Relaxed structures: In0.25Ga0.75As/In0.9375Ga0.0625As0.8125P0.1875 on InP(001)

Each layer is strained to the substrate's lattice, and an alloy is one quasirandom cell.

A superlattice of the two layers (As43Ga18In30P5), relaxed in r2SCAN:
96
Lattice="8.3226 0 0 0 8.3226 0 0 0 35.4273" pbc="T T T"
In 8.286 0.003 0.723
Ga 4.211 4.207 0.681
Ga 8.27 4.161 0.71
Ga 4.21 8.277 0.703
As 2.085 4.168 1.962
As 2.189 8.313 2.062
As 6.232 4.162 2.157
As 6.147 8.322 2.234
In 2.106 2.106 3.558
Ga 6.21 2.095 3.583
In 2.094 6.214 3.574
Ga 6.226 6.227 3.56
As 8.232 2.08 5.015
As 4.271 6.228 5.028
As 8.213 6.24 5.002
As 4.248 2.09 5.063
Ga 4.212 4.177 6.38
Ga 8.267 4.173 6.37
Ga 4.213 8.302 6.386
Ga 8.271 8.308 6.375
As 2.089 4.247 7.648
As 2.079 8.23 7.676
As 6.245 0 7.81
As 6.229 4.158 7.783
In 2.103 2.093 9.138
Ga 2.099 6.22 9.117
Ga 6.233 6.223 9.141
Ga 6.229 2.098 9.15
As 8.221 2.174 10.545
As 8.318 6.149 10.456
As 4.179 6.237 10.535
As 4.272 2.079 10.623
Ga 4.208 4.177 11.95
Ga 8.274 4.183 11.938
Ga 4.223 8.302 11.947
In 8.272 8.299 11.944
As 2.074 4.161 13.216
As 2.182 0 13.276
As 6.245 4.183 13.401
As 6.152 8.304 13.48
In 2.088 2.09 14.808
Ga 6.229 2.097 14.802
In 2.094 6.232 14.804
Ga 6.223 6.227 14.828
As 8.224 6.265 16.245
As 4.263 2.09 16.257
As 8.217 2.056 16.254
As 4.255 6.23 16.272
In 4.236 0.002 17.828
In 4.194 4.156 17.827
In 8.284 4.169 17.795
In 8.235 8.312 17.884
As 2.074 4.169 19.334
As 2.104 8.31 19.343
As 6.244 4.168 19.402
P 6.205 8.308 19.428
In 2.103 2.084 20.901
In 6.212 2.052 20.903
In 2.144 6.233 20.94
In 6.176 6.261 20.944
As 8.317 2.062 22.42
As 8.32 6.262 22.418
As 4.16 2.169 22.516
P 4.162 6.159 22.515
Ga 4.162 4.213 23.91
In 8.321 4.164 23.946
In 8.283 0 23.996
In 4.191 8.284 23.956
As 2.187 4.173 25.394
As 6.133 4.172 25.388
As 2.085 8.321 25.484
P 6.229 8.32 25.473
In 2.102 2.101 27.004
In 6.217 2.062 26.952
In 2.096 6.231 27.013
In 6.224 6.267 26.961
As 8.306 2.083 28.538
As 8.306 6.244 28.537
As 4.176 2.052 28.566
As 4.176 6.274 28.564
In 4.166 4.164 30.068
In 8.32 4.17 30.109
In 8.29 8.317 30.137
In 4.191 0 30.173
As 6.219 4.173 31.641
As 2.108 4.176 31.654
As 2.074 8.312 31.705
P 6.246 8.31 31.667
In 6.221 2.053 33.144
In 2.11 2.104 33.232
In 6.185 6.267 33.19
In 2.15 6.222 33.279
As 8.292 2.177 34.712
As 8.293 6.148 34.717
As 4.203 2.069 34.804
P 4.207 6.253 34.808
